Relaxed surfaces of AlSiCN (Pmc21)

Miller indices refer to the conventional cell with roughly a = 3.1 Å, b = 5.3 Å, c = 5.0 Å. A slab's termination, or an adsorbate's site, needn't be the most stable one. Unless it was free, the lattice is the bulk crystal's, which may come from another functional.

A (010) slab (6 Al, 6 C, 6 N and 6 Si atoms), relaxed in r2SCAN+rVV10:
24
Lattice="3.0903 0 0 0 4.9738 0 0 0 28.4878" pbc="T T F"
N 1.545 3.168 7.081
Si 1.545 4.791 7.326
C 0 0.577 7.813
Al 0 2.524 7.858
Al 0 0.033 9.796
C 0 3.027 9.848
N 1.545 0.672 10.742
Si 1.545 2.507 10.663
Si 1.545 0.004 12.429
N 1.545 3.159 12.357
C 0 0.548 13.24
Al 0 2.53 13.332
Al 0 0.044 15.156
C 0 3.035 15.248
N 1.545 0.672 16.131
Si 1.545 2.491 16.059
N 1.545 3.159 17.746
Si 1.545 0.02 17.824
C 0 0.54 18.64
Al 0 2.519 18.691
Al 0 0.037 20.63
C 0 3.064 20.675
Si 1.545 2.304 21.161
N 1.545 0.681 21.407
